Relaxed structures from a DFT study of P substituting for Ni at the Σ3 (112)[1-10] symmetric tilt grain boundary in CsCl-type NiAl

They can include metastable forms and reference structures, such as a clean host or a free molecule. Learned potentials proposed many of the starting structures, and made any amorphous part.

A periodic cell (Al88Ni87P), relaxed in r2SCAN with the first 24 atoms held:
176
Lattice="8.0999 4.9602 0 -8.0999 4.9602 0 0 0 25.9508" pbc="T T T"
Al -1.013 0.835 0
Ni -5.063 3.319 0
Ni -1.013 3.319 0
Ni 3.037 3.319 0
Al -5.063 5.794 0
Al -1.012 5.795 0
Al 3.037 5.795 0
Ni -1.012 8.279 0
Al -3.038 2.48 1.306
Al 1.012 2.48 1.306
Ni -7.088 4.926 1.26
Ni -3.038 4.926 1.26
Ni 1.012 4.926 1.26
Ni 5.063 4.926 1.26
Al -3.037 7.44 1.306
Al 1.012 7.44 1.306
Al -3.038 2.48 24.645
Al 1.012 2.48 24.645
Al -3.037 7.44 24.645
Al 1.012 7.44 24.645
Ni -7.088 4.926 24.691
Ni -3.038 4.926 24.691
Ni 1.012 4.926 24.691
Ni 5.063 4.926 24.691
Ni -1.013 1.653 2.349
Ni -1.013 6.613 2.349
Al -5.062 4.144 2.38
Al -1.013 4.141 2.376
Al 3.036 4.144 2.38
Ni -5.064 6.612 2.351
Ni 3.038 6.612 2.352
Al -1.012 9.106 2.383
Al 1.009 0.84 3.557
Ni -3.035 3.339 3.576
Ni 1.009 3.339 3.577
Ni 5.058 3.338 3.572
Al -3.038 5.8 3.552
Al 1.012 5.8 3.552
Al 5.065 5.801 3.558
Ni 1.016 8.297 3.573
Al -1.014 2.502 4.718
Al 3.035 2.508 4.715
Ni -5.058 4.994 4.726
Ni -1.013 4.987 4.715
Ni 3.031 4.995 4.726
Ni 7.087 4.98 4.747
Al -1.013 7.465 4.705
Al 3.039 7.469 4.715
Ni 1.016 1.697 5.879
Al -3.033 4.175 5.906
Al 1.006 4.174 5.906
Al 5.052 4.173 5.894
Ni -3.036 6.657 5.862
Ni 1.009 6.657 5.862
Ni 5.057 6.657 5.879
Al 1.022 9.133 5.893
Al -1.014 5.817 7.029
Ni -1.013 8.302 7.048
Al -1.014 0.869 7.056
Ni -5.05 3.334 7.069
Ni -1.013 3.326 7.074
Ni 3.024 3.334 7.069
Al -5.05 5.818 7.053
Al 3.024 5.819 7.053
Al -3.038 2.523 8.225
Al 1.011 2.523 8.226
Ni -7.079 5.01 8.214
Ni 5.052 5.009 8.215
Al -3.047 7.495 8.211
Al 1.021 7.496 8.211
Ni -3.016 5.013 8.265
Ni 0.99 5.012 8.264
Ni -1.014 6.712 9.284
Ni -1.014 1.721 9.403
Al -5.063 4.186 9.389
Al -1.013 4.199 9.413
Al 3.037 4.187 9.389
Ni -5.07 6.655 9.383
Ni 3.043 6.655 9.384
Al -1.013 9.182 9.365
Al 1.025 0.855 10.571
Ni -3.081 3.318 10.574
Ni 1.053 3.318 10.575
Ni 5.054 3.351 10.563
Al -2.997 5.823 10.577
Al 0.973 5.823 10.576
Al 5.048 5.815 10.57
Ni 1.02 8.312 10.563
Al -1.014 2.58 11.648
Al -1.013 7.677 11.594
Al 3.06 2.513 11.658
Ni -5.027 5.035 11.706
Ni 3.002 5.034 11.707
Ni 7.087 5.112 11.71
Al 3.014 7.473 11.658
P -1.011 5.431 12.336
Ni 0.991 1.674 12.944
Ni 5.081 6.633 12.943
Al -3.125 4.092 13.006
Al 1.097 4.092 13.007
Al 5.05 4.147 12.957
Ni -3.044 6.601 12.971
Ni 1.016 6.603 12.968
Al 1.025 9.108 12.957
Ni 7.086 4.928 14.227
Ni -5.074 4.98 14.244
Ni 3.047 4.98 14.244
Al -1.014 2.402 14.287
Al 3.037 2.456 14.287
Al -1.014 7.391 14.285
Al 3.034 7.416 14.285
Ni -1.016 4.863 14.393
Ni 5.066 3.288 15.309
Ni 1.005 8.248 15.308
Al 1.002 0.795 15.355
Ni -3.034 3.278 15.357
Ni 1.003 3.278 15.357
Al -3.058 5.76 15.396
Al 1.03 5.76 15.396
Al 5.07 5.755 15.355
Al -5.071 4.111 16.541
Al 3.042 4.112 16.541
Al -1.013 9.049 16.538
Ni -1.014 1.583 16.572
Al -1.014 4.07 16.628
Ni -5.087 6.582 16.559
Ni -1.015 6.55 16.573
Ni 3.059 6.583 16.557
Al -3.035 2.449 17.722
Al 1.007 2.449 17.722
Ni -7.096 4.927 17.712
Ni -3.049 4.929 17.735
Ni 1.022 4.929 17.736
Ni 5.069 4.927 17.711
Al -3.042 7.414 17.701
Al 1.015 7.413 17.7
Al -1.014 0.791 18.899
Ni -5.064 3.277 18.862
Ni -1.014 3.256 18.908
Ni 3.037 3.278 18.862
Al -5.071 5.764 18.891
Al -1.013 5.756 18.903
Al 3.044 5.764 18.89
Ni -1.013 8.226 18.859
Al 5.063 4.124 20.042
Al 1.01 9.083 20.043
Ni 1.008 1.651 20.081
Al -3.043 4.125 20.055
Al 1.016 4.125 20.055
Ni -3.042 6.612 20.07
Ni 1.015 6.613 20.069
Ni 5.064 6.612 20.082
Al -1.014 2.468 21.248
Al 3.037 2.475 21.23
Ni -5.069 4.961 21.22
Ni -1.014 4.954 21.229
Ni 3.042 4.96 21.219
Ni 7.086 4.951 21.224
Al -1.013 7.43 21.228
Al 3.036 7.435 21.23
Al 1.011 0.817 22.397
Ni -3.041 3.316 22.376
Ni 1.015 3.315 22.377
Ni 5.063 3.315 22.369
Al -3.041 5.779 22.393
Al 1.014 5.779 22.393
Al 5.062 5.777 22.397
Ni 1.012 8.274 22.37
Ni -1.013 1.638 23.606
Al -5.064 4.132 23.57
Al -1.013 4.131 23.573
Al 3.038 4.132 23.57
Ni -5.063 6.602 23.6
Ni -1.012 6.6 23.597
Ni 3.037 6.603 23.6
Al -1.013 9.089 23.57

A periodic cell (Al88Ni87P), relaxed in r2SCAN with the first 24 atoms held:
176
Lattice="8.0999 4.9602 0 -8.0999 4.9602 0 0 0 25.9508" pbc="T T T"
Al -1.013 0.835 0
Ni -5.063 3.319 0
Ni -1.013 3.319 0
Ni 3.037 3.319 0
Al -5.063 5.794 0
Al -1.012 5.795 0
Al 3.037 5.795 0
Ni -1.012 8.279 0
Al -3.038 2.48 1.306
Al 1.012 2.48 1.306
Ni -7.088 4.926 1.26
Ni -3.038 4.926 1.26
Ni 1.012 4.926 1.26
Ni 5.063 4.926 1.26
Al -3.037 7.44 1.306
Al 1.012 7.44 1.306
Al -3.038 2.48 24.645
Al 1.012 2.48 24.645
Al -3.037 7.44 24.645
Al 1.012 7.44 24.645
Ni -7.088 4.926 24.691
Ni -3.038 4.926 24.691
Ni 1.012 4.926 24.691
Ni 5.063 4.926 24.691
Ni -1.013 6.606 2.349
Ni 3.038 6.608 2.347
Ni -1.014 1.647 2.351
Al -5.063 4.137 2.378
Al -1.013 4.136 2.378
Al 3.037 4.137 2.379
Ni -5.064 6.606 2.351
Al -1.013 9.099 2.381
Al 1.01 0.832 3.557
Ni -3.036 3.326 3.572
Ni 1.011 3.328 3.578
Ni 5.06 3.326 3.577
Al -3.038 5.789 3.551
Al 1.013 5.791 3.553
Al 5.063 5.79 3.557
Ni 1.014 8.288 3.578
Al -1.014 2.49 4.718
Al 3.034 2.492 4.717
Ni -5.062 4.976 4.721
Ni -1.012 4.977 4.718
Ni 3.034 4.976 4.723
Ni 7.088 4.973 4.73
Al 3.04 7.45 4.713
Al -1.013 7.451 4.713
Ni 1.012 1.681 5.881
Al -3.036 4.145 5.888
Al 5.059 4.148 5.895
Al 1.009 4.151 5.901
Ni -3.039 6.633 5.867
Ni 1.012 6.64 5.871
Ni 5.06 6.628 5.886
Al 1.015 9.115 5.899
Al -5.062 5.796 7.05
Al -1.012 5.797 7.049
Al 3.03 5.792 7.049
Al -1.009 0.836 7.054
Ni -5.061 3.306 7.065
Ni -1.016 3.307 7.077
Ni 3.032 3.303 7.078
Ni -1.011 8.271 7.06
Al -3.039 2.494 8.234
Al 1.009 2.495 8.242
Ni -7.077 4.976 8.228
Ni -3.034 4.964 8.192
Ni 1.002 4.974 8.227
Ni 5.055 4.977 8.214
Al -3.035 7.456 8.217
Al 1.01 7.452 8.226
Ni -1.018 1.655 9.389
Al -5.053 4.141 9.377
Al -1.022 4.149 9.397
Al 3.021 4.15 9.389
Ni -5.057 6.61 9.397
Ni -1.016 6.624 9.391
Ni 3.035 6.611 9.377
Al -1.009 9.122 9.376
Ni 5.053 3.383 10.53
Al -3.053 5.794 10.519
Al 0.994 0.841 10.579
Ni -3.053 3.333 10.611
Ni 0.993 3.336 10.612
Al 1.021 5.788 10.582
Al 5.059 5.81 10.566
Ni 1.051 8.292 10.575
Al 3.024 2.483 11.648
Al -0.917 7.532 11.61
Al -1.015 2.488 11.667
Ni -5.107 4.962 11.664
Ni -1.033 5.018 11.708
Ni 3.062 4.96 11.712
Ni 7.063 4.995 11.71
Al 3.034 7.42 11.658
Ni 1.06 1.645 12.974
Al -3.126 4.007 12.976
Al 0.996 4.129 12.976
Al 5.075 4.089 12.974
P -2.499 6.335 12.977
Ni 1.063 6.598 12.974
Ni 5.064 6.561 12.974
Al 1.031 9.095 12.975
Ni -1.033 5.016 14.244
Ni 3.062 4.956 14.236
Ni 7.062 4.994 14.238
Al -1.016 2.488 14.284
Al 3.023 2.481 14.302
Ni -5.107 4.96 14.284
Al 3.034 7.417 14.293
Al -0.916 7.53 14.341
Ni -3.054 3.331 15.341
Ni 0.992 3.334 15.338
Al 0.994 0.84 15.37
Ni 5.051 3.381 15.419
Al -3.053 5.792 15.433
Al 1.021 5.787 15.369
Al 5.059 5.808 15.383
Ni 1.051 8.291 15.375
Ni -1.018 1.654 16.561
Al -5.054 4.141 16.573
Al -1.022 4.148 16.554
Al 3.021 4.15 16.561
Ni -5.058 6.61 16.554
Ni -1.015 6.624 16.559
Ni 3.035 6.612 16.574
Al -1.009 9.121 16.573
Al -3.038 2.494 17.716
Al 1.008 2.495 17.708
Ni -7.077 4.975 17.722
Ni 1.003 4.975 17.724
Ni 5.054 4.976 17.736
Al -3.035 7.455 17.733
Al 1.01 7.452 17.725
Ni -3.035 4.963 17.759
Al -1.009 0.835 18.896
Ni -5.061 3.306 18.886
Ni -1.016 3.306 18.874
Ni 3.032 3.304 18.873
Al -5.062 5.796 18.901
Al -1.011 5.796 18.901
Al 3.029 5.792 18.901
Ni -1.011 8.27 18.889
Al 1.008 4.151 20.049
Ni 1.011 1.68 20.07
Al -3.036 4.144 20.062
Al 5.059 4.147 20.055
Ni -3.039 6.632 20.083
Ni 1.012 6.639 20.079
Ni 5.06 6.627 20.065
Al 1.015 9.114 20.051
Al -1.014 2.489 21.232
Al 3.035 2.491 21.234
Ni -5.062 4.975 21.228
Ni -1.012 4.976 21.233
Ni 3.033 4.975 21.227
Ni 7.088 4.973 21.221
Al 3.039 7.449 21.238
Al -1.013 7.45 21.238
Al 1.012 0.831 22.394
Ni -3.036 3.325 22.378
Ni 1.01 3.327 22.373
Ni 5.061 3.325 22.373
Al -3.038 5.789 22.399
Al 1.013 5.791 22.397
Al 5.062 5.789 22.394
Ni 1.013 8.287 22.372
Ni -1.013 1.647 23.599
Al -5.063 4.137 23.573
Al -1.013 4.137 23.573
Al 3.037 4.137 23.571
Ni -5.063 6.606 23.6
Ni -1.012 6.606 23.602
Ni 3.038 6.607 23.603
Al -1.013 9.098 23.57

A periodic cell (Al88Ni87P), relaxed in r2SCAN with the first 24 atoms held:
176
Lattice="8.0999 4.9602 0 -8.0999 4.9602 0 0 0 25.9508" pbc="T T T"
Al -1.013 0.835 0
Ni -5.063 3.319 0
Ni -1.013 3.319 0
Ni 3.037 3.319 0
Al -5.063 5.794 0
Al -1.012 5.795 0
Al 3.037 5.795 0
Ni -1.012 8.279 0
Al -3.038 2.48 1.306
Al 1.012 2.48 1.306
Ni -7.088 4.926 1.26
Ni -3.038 4.926 1.26
Ni 1.012 4.926 1.26
Ni 5.063 4.926 1.26
Al -3.037 7.44 1.306
Al 1.012 7.44 1.306
Al -3.038 2.48 24.645
Al 1.012 2.48 24.645
Al -3.037 7.44 24.645
Al 1.012 7.44 24.645
Ni -7.088 4.926 24.691
Ni -3.038 4.926 24.691
Ni 1.012 4.926 24.691
Ni 5.063 4.926 24.691
Ni -1.013 1.636 2.346
Ni 3.037 6.596 2.346
Al -5.062 4.122 2.382
Al -1.013 4.122 2.382
Al 3.037 4.125 2.381
Ni -5.062 6.595 2.351
Ni -1.014 6.594 2.352
Al -1.012 9.085 2.381
Al 1.011 0.805 3.557
Ni -3.038 3.296 3.591
Ni 1.015 3.302 3.583
Ni 5.062 3.297 3.577
Al -3.039 5.761 3.558
Al 1.013 5.765 3.556
Al 5.062 5.764 3.558
Ni 1.01 8.263 3.582
Al -1.012 2.449 4.722
Al 3.038 2.453 4.729
Ni -5.065 4.934 4.726
Ni -1.012 4.933 4.727
Ni 3.036 4.933 4.726
Ni 7.086 4.932 4.727
Al -1.016 7.413 4.728
Al 3.035 7.41 4.722
Ni 1.018 1.621 5.874
Al -3.039 4.1 5.915
Al 1.017 4.091 5.909
Al 5.061 4.088 5.893
Ni -3.039 6.579 5.875
Ni 1.004 6.582 5.873
Ni 5.061 6.576 5.895
Al 1.007 9.052 5.908
Al -1.002 0.768 7.049
Al -5.066 5.718 7.049
Al -1.013 5.719 7.05
Al 3.024 5.727 7.049
Ni -5.064 3.238 7.086
Ni -1.014 3.239 7.086
Ni 3.044 3.234 7.125
Ni -1.021 8.195 7.123
Al -3.039 2.443 8.243
Al 0.992 2.396 8.244
Ni -7.081 4.876 8.241
Ni 1.004 4.875 8.243
Ni 5.061 4.94 8.163
Al 1.03 7.357 8.245
Ni -3.039 4.928 8.267
Al -3.039 7.38 8.268
Ni -1.03 1.524 9.393
Al -5.07 4.024 9.408
Al -1.009 4.024 9.408
Al 3.048 4.025 9.403
Ni -5.141 6.457 9.363
Ni -0.939 6.458 9.363
Ni 3.051 6.484 9.393
Al -1.023 8.986 9.402
Al 0.955 0.71 10.611
Ni 1.018 3.216 10.632
Al -3.039 5.738 10.578
Al 1.068 5.67 10.612
Al 5.062 5.829 10.556
Ni 1.005 8.175 10.633
Ni -3.039 3.285 10.664
P 5.062 3.37 11.107
Al 2.913 2.276 11.704
Al -1.01 2.36 11.692
Ni 3.16 4.804 11.716
Ni 6.966 4.803 11.714
Ni -5.066 4.869 11.673
Ni -1.009 4.869 11.673
Al -0.89 7.236 11.706
Al 3.034 7.32 11.692
Ni 0.978 1.659 13.035
Al 1.022 4.145 12.984
Al -3.038 4.196 12.986
Ni 1.047 6.619 13.036
Ni -3.039 6.72 12.95
Ni 5.061 6.674 13.003
Al 1.001 9.105 12.984
Al 5.063 4.296 13.292
Ni -5.064 5.144 14.21
Ni -1.013 5.144 14.21
Al -1.017 2.624 14.301
Al 3.035 2.625 14.314
Ni 3.008 5.137 14.269
Ni 7.116 5.138 14.267
Al -1.012 7.586 14.316
Al 3.04 7.584 14.301
Ni -3.039 3.445 15.348
Al 1.029 0.931 15.4
Ni 1.011 3.426 15.364
Al -3.038 5.895 15.365
Al 0.994 5.891 15.4
Al 5.062 5.924 15.431
Ni 1.012 8.386 15.364
Ni 5.061 3.404 15.462
Al -5.061 4.244 16.547
Al -1.016 4.245 16.547
Ni -0.998 1.747 16.575
Al 3.028 4.245 16.579
Ni -5.052 6.701 16.576
Ni -1.025 6.702 16.577
Ni 3.021 6.707 16.575
Al -1.004 9.206 16.578
Al -3.038 2.572 17.72
Al 1.018 2.572 17.725
Ni -3.038 5.044 17.727
Ni -7.076 5.052 17.743
Ni 1.001 5.052 17.743
Al 1.006 7.533 17.725
Ni 5.063 5.046 17.755
Al -3.038 7.52 17.759
Al -1.009 0.901 18.905
Ni -5.064 3.374 18.871
Ni -1.012 3.373 18.871
Ni 3.032 3.373 18.894
Al -5.058 5.858 18.907
Al -1.018 5.858 18.907
Al 3.033 5.861 18.905
Ni -1.007 8.333 18.894
Ni 1.015 1.732 20.082
Al -3.038 4.2 20.052
Al 1.008 4.204 20.059
Al 5.062 4.201 20.065
Ni -3.038 6.684 20.096
Ni 1.008 6.691 20.082
Ni 5.062 6.687 20.075
Al 1.017 9.164 20.058
Al -1.013 2.531 21.233
Al 3.036 2.53 21.243
Ni -5.06 5.015 21.231
Ni -1.016 5.015 21.231
Ni 3.034 5.016 21.231
Ni 7.09 5.016 21.232
Al -1.013 7.49 21.242
Al 3.037 7.491 21.233
Al 1.014 0.855 22.398
Ni -3.038 3.349 22.372
Ni 1.01 3.352 22.375
Ni 5.062 3.351 22.38
Al -3.039 5.812 22.402
Al 1.011 5.815 22.398
Al 5.062 5.815 22.396
Ni 1.014 8.312 22.375
Ni -1.013 1.659 23.597
Al -1.014 4.15 23.573
Al -5.063 4.15 23.573
Al 3.036 4.151 23.573
Ni -5.063 6.619 23.601
Ni -1.012 6.619 23.601
Ni 3.037 6.619 23.597
Al -1.012 9.111 23.573

A periodic cell (Al88Ni87P), relaxed in r2SCAN with the first 24 atoms held:
176
Lattice="8.0999 4.9602 0 -8.0999 4.9602 0 0 0 25.9508" pbc="T T T"
Al -1.013 0.835 0
Ni -5.063 3.319 0
Ni -1.013 3.319 0
Ni 3.037 3.319 0
Al -5.063 5.794 0
Al -1.012 5.795 0
Al 3.037 5.795 0
Ni -1.012 8.279 0
Al -3.038 2.48 1.306
Al 1.012 2.48 1.306
Ni -7.088 4.926 1.26
Ni -3.038 4.926 1.26
Ni 1.012 4.926 1.26
Ni 5.063 4.926 1.26
Al -3.037 7.44 1.306
Al 1.012 7.44 1.306
Al -3.038 2.48 24.645
Al 1.012 2.48 24.645
Al -3.037 7.44 24.645
Al 1.012 7.44 24.645
Ni -7.088 4.926 24.691
Ni -3.038 4.926 24.691
Ni 1.012 4.926 24.691
Ni 5.063 4.926 24.691
Ni -1.013 6.594 2.347
Ni -1.014 1.63 2.365
Al -5.062 4.139 2.386
Al -1.013 4.124 2.368
Al 3.037 4.138 2.386
Ni -5.063 6.609 2.354
Ni 3.036 6.609 2.354
Al -1.013 9.09 2.378
Al 1.018 0.827 3.561
Ni -3.039 3.326 3.579
Ni 1.013 3.326 3.58
Ni 5.057 3.322 3.58
Al -3.043 5.789 3.562
Al 1.015 5.788 3.561
Al 5.055 5.787 3.562
Ni 1.017 8.282 3.579
Al -1.014 2.478 4.719
Al 3.037 2.483 4.727
Ni -1.015 4.95 4.683
Ni -5.053 4.972 4.745
Ni 3.025 4.972 4.745
Ni 7.086 4.959 4.729
Al -1.014 7.44 4.691
Al 3.035 7.444 4.728
Ni 1.015 1.673 5.888
Al -3.04 4.141 5.914
Al 1.011 4.141 5.916
Al 5.047 4.153 5.897
Ni -3.029 6.637 5.906
Ni 0.999 6.638 5.905
Ni 5.055 6.633 5.888
Al 1.025 9.114 5.897
Al -1.014 0.825 7.049
Al -1.015 5.77 6.965
Ni -1.014 8.295 6.992
Ni -5.058 3.293 7.086
Ni -1.014 3.295 7.074
Ni 3.03 3.293 7.086
Al -5.058 5.772 7.078
Al 3.028 5.773 7.079
Al -3.05 2.454 8.247
Al 1.021 2.455 8.247
Al -3.053 7.452 8.241
Al 1.027 7.453 8.241
Ni -7.108 4.915 8.254
Ni 5.079 4.915 8.253
Ni -2.984 4.964 8.279
Ni 0.95 4.966 8.283
Ni -1.014 1.536 9.389
Al -1.015 3.911 9.402
Al -5.052 4.142 9.417
Al 3.025 4.142 9.418
P -1.009 6.341 9.443
Ni -5.042 6.613 9.4
Ni 3.016 6.611 9.402
Al -1.014 9.031 9.404
Al 1.017 0.834 10.595
Ni -3.038 3.32 10.633
Ni 1.011 3.321 10.633
Al 5.057 5.794 10.596
Ni 5.013 3.358 10.676
Al -3.138 5.778 10.664
Al 1.113 5.777 10.667
Ni 1.062 8.318 10.676
Ni -1.013 4.995 11.616
Al -1.013 2.441 11.686
Al 3.014 2.485 11.694
Ni 7.087 4.94 11.681
Al 3.059 7.446 11.695
Al -1.013 7.456 11.712
Ni -5.106 4.983 11.755
Ni 3.082 4.984 11.755
Ni 1.006 1.656 12.983
Al -3.025 4.138 12.987
Al 0.999 4.138 12.987
Al 5.069 4.144 13.011
Ni -3.036 6.62 12.977
Ni 1.009 6.62 12.976
Ni 5.066 6.617 12.984
Al 1.005 9.105 13.011
Ni -1.014 5.025 14.217
Ni 7.086 5.02 14.244
Al -1.014 2.509 14.296
Al 3.034 2.509 14.3
Ni -5.055 5.026 14.254
Ni 3.027 5.026 14.254
Al -1.013 7.467 14.319
Al 3.037 7.469 14.3
Ni -3.036 3.34 15.342
Ni 1.008 3.341 15.341
Ni 5.06 3.335 15.348
Ni 1.012 8.296 15.348
Al 1.013 0.847 15.374
Al -3.032 5.807 15.37
Al 1.006 5.808 15.37
Al 5.06 5.807 15.373
Al -1.013 4.158 16.539
Ni -1.014 1.658 16.564
Al -5.062 4.157 16.55
Al 3.035 4.158 16.55
Ni -5.059 6.62 16.568
Ni -1.013 6.616 16.578
Ni 3.033 6.619 16.568
Al -1.013 9.118 16.552
Al -3.038 2.496 17.71
Al 1.012 2.496 17.709
Ni -7.087 4.976 17.726
Ni -3.033 4.973 17.721
Ni 1.008 4.973 17.722
Ni 5.061 4.975 17.725
Al -3.038 7.457 17.714
Al 1.011 7.457 17.714
Al -1.014 0.837 18.894
Ni -5.062 3.307 18.865
Ni -1.013 3.31 18.865
Ni 3.036 3.308 18.866
Al -5.061 5.796 18.895
Al -1.013 5.795 18.899
Al 3.036 5.796 18.895
Ni -1.013 8.269 18.873
Al -3.038 4.153 20.047
Al 1.011 4.153 20.047
Al 5.06 4.154 20.047
Al 1.014 9.114 20.048
Ni 1.011 1.681 20.074
Ni -3.038 6.641 20.076
Ni 1.011 6.641 20.076
Ni 5.061 6.642 20.075
Al -1.014 2.494 21.229
Al 3.037 2.494 21.23
Ni -5.062 4.979 21.223
Ni -1.013 4.978 21.223
Ni 3.035 4.978 21.223
Ni 7.086 4.977 21.221
Al -1.013 7.454 21.233
Al 3.037 7.454 21.23
Al 1.012 0.831 22.394
Ni -3.038 3.328 22.371
Ni 1.012 3.328 22.371
Ni 5.062 3.329 22.371
Al -3.038 5.792 22.394
Al 1.012 5.792 22.394
Al 5.062 5.792 22.393
Ni 1.013 8.288 22.371
Ni -1.013 1.648 23.598
Al -5.063 4.139 23.57
Al -1.013 4.139 23.57
Al 3.037 4.139 23.57
Ni -5.062 6.609 23.598
Ni -1.012 6.608 23.6
Ni 3.037 6.608 23.598
Al -1.012 9.099 23.569

A slab (Al88Ni87P), relaxed in r2SCAN with the first 24 atoms held:
176
Lattice="8.0999 4.9602 0 -8.0999 4.9602 0 0 0 37.57" pbc="T T F"
Al -3.037 2.486 18.064
Al 1.013 2.486 18.064
Ni -7.087 4.933 18.107
Ni -3.037 4.933 18.107
Ni 1.013 4.933 18.107
Ni 5.063 4.933 18.107
Al -3.037 7.446 18.064
Al 1.013 7.446 18.064
Al -1.012 0.849 19.371
Ni -5.062 3.335 19.375
Ni -1.012 3.335 19.375
Ni 3.038 3.335 19.375
Al -5.062 5.809 19.371
Al -1.012 5.809 19.371
Al 3.038 5.809 19.371
Ni -1.012 8.295 19.375
Ni -7.087 4.955 20.629
Ni -3.037 4.955 20.629
Ni 1.013 4.955 20.629
Ni 5.063 4.955 20.629
Al -3.037 2.508 20.678
Al 1.013 2.507 20.678
Al -3.037 7.468 20.678
Al 1.013 7.468 20.678
P -1.013 5.965 5.597
Al -3.021 4.095 6.465
Al 0.992 4.095 6.465
Al 5.084 4.108 6.498
Al 0.989 9.068 6.498
Ni 1.008 1.586 6.635
Ni -2.936 6.533 6.575
Ni 0.909 6.534 6.576
Ni 5.064 6.546 6.636
Al -1.014 2.474 7.508
Al 3.057 2.475 7.469
Al 3.016 7.435 7.47
Ni -5.046 4.985 7.576
Ni 3.018 4.984 7.576
Ni 7.086 4.994 7.638
Al -1.013 7.492 7.616
Ni -1.015 4.947 7.676
Al 1.027 0.815 8.829
Ni -3.048 3.299 8.782
Ni 1.024 3.299 8.781
Ni 5.045 3.3 8.807
Al -3.046 5.782 8.828
Al 1.02 5.782 8.828
Al 5.046 5.775 8.83
Ni 1.029 8.261 8.807
Ni -1.012 1.661 9.932
Al -5.056 4.153 9.925
Al 3.03 4.154 9.925
Ni -5.065 6.65 9.941
Ni 3.041 6.65 9.941
Al -1.013 4.13 9.959
Ni -1.012 6.624 9.984
Al -1.013 9.099 9.951
Al -3.037 2.474 11.125
Al 1.012 2.474 11.125
Ni -7.082 4.944 11.14
Ni -3.043 4.947 11.148
Ni 1.018 4.946 11.148
Ni 5.057 4.943 11.14
Al -3.042 7.434 11.136
Al 1.017 7.434 11.136
Al -1.012 0.824 12.288
Ni -5.056 3.311 12.275
Ni -1.012 3.291 12.274
Ni 3.032 3.311 12.275
Al -5.063 5.795 12.289
Al -1.012 5.782 12.306
Al 3.039 5.795 12.289
Ni -1.012 8.254 12.281
Ni 1.011 1.665 13.474
Al -3.034 4.139 13.467
Al 1.01 4.14 13.467
Al 5.061 4.14 13.464
Ni -3.04 6.627 13.485
Ni 1.016 6.627 13.486
Ni 5.065 6.625 13.474
Al 1.015 9.1 13.463
Al -1.012 2.483 14.644
Al 3.035 2.489 14.642
Ni -5.061 4.974 14.627
Ni -1.012 4.969 14.637
Ni 3.038 4.974 14.627
Ni 7.088 4.963 14.62
Al -1.012 7.444 14.646
Al 3.042 7.449 14.642
Al 1.01 0.831 15.804
Ni -3.035 3.327 15.791
Ni 1.012 3.327 15.791
Ni 5.061 3.327 15.789
Al -3.038 5.791 15.808
Al 1.014 5.791 15.808
Al 5.065 5.791 15.804
Ni 1.015 8.287 15.788
Ni -1.012 1.653 17.021
Al -5.062 4.143 16.985
Al -1.012 4.141 16.987
Al 3.038 4.143 16.985
Ni -5.064 6.613 17.015
Ni -1.012 6.612 17.018
Ni 3.039 6.613 17.016
Al -1.012 9.103 16.983
Ni -1.012 1.671 21.73
Ni -5.06 6.627 21.722
Ni -1.012 6.631 21.723
Ni 3.036 6.627 21.721
Al -5.061 4.159 21.756
Al -1.012 4.161 21.762
Al 3.037 4.159 21.756
Al -1.012 9.122 21.756
Al 1.015 0.85 22.931
Al -3.034 5.809 22.935
Al 1.01 5.809 22.935
Al 5.061 5.81 22.931
Ni -3.036 3.347 22.962
Ni 1.013 3.346 22.962
Ni 5.064 3.347 22.951
Ni 1.012 8.307 22.952
Al -1.012 2.511 24.105
Al 3.044 2.498 24.084
Ni -5.058 4.984 24.106
Ni -1.011 4.995 24.119
Ni 3.035 4.984 24.106
Ni 7.088 4.996 24.102
Al -1.012 7.466 24.091
Al 3.033 7.459 24.084
Ni 1.022 1.69 25.261
Al -3.033 4.168 25.297
Al 1.01 4.168 25.297
Al 5.066 4.167 25.279
Ni -3.03 6.646 25.274
Ni 1.006 6.645 25.274
Ni 5.054 6.651 25.261
Al 1.011 9.127 25.279
Al -1.012 0.859 26.424
Ni -5.07 3.299 26.418
Ni 3.047 3.299 26.418
Al -5.052 5.795 26.431
Al 3.029 5.795 26.431
Ni -1.012 8.282 26.433
Ni -1.012 3.334 26.472
Al -1.012 5.813 26.46
Al -3.041 2.512 27.619
Al 1.017 2.513 27.62
Ni -7.088 5.009 27.606
Ni 5.065 5.009 27.606
Al -3.027 7.476 27.633
Al 1.003 7.476 27.633
Ni -3.025 5.01 27.656
Ni 1.002 5.011 27.655
Ni -1.012 1.691 28.749
Al -5.078 4.128 28.716
Al 3.053 4.128 28.716
Ni -5.054 6.608 28.748
Ni 3.029 6.609 28.747
Al -1.012 9.136 28.721
Al -1.012 4.182 28.849
Ni -1.012 6.643 28.819
Ni -3.068 3.312 29.927
Ni 1.041 3.312 29.928
Ni 5.063 3.326 29.982
Ni 1.011 8.286 29.983
Al 1.034 0.833 30.052
Al -3.002 5.773 30.064
Al 0.978 5.773 30.064
Al 5.04 5.793 30.052
Ni -5.03 4.878 30.903
Ni 3.004 4.878 30.903
Ni 7.087 4.996 30.91
Al -1.013 2.512 31.008
Al -1.014 7.601 31.031
Al 3.046 2.442 31.065
Al 3.028 7.403 31.065
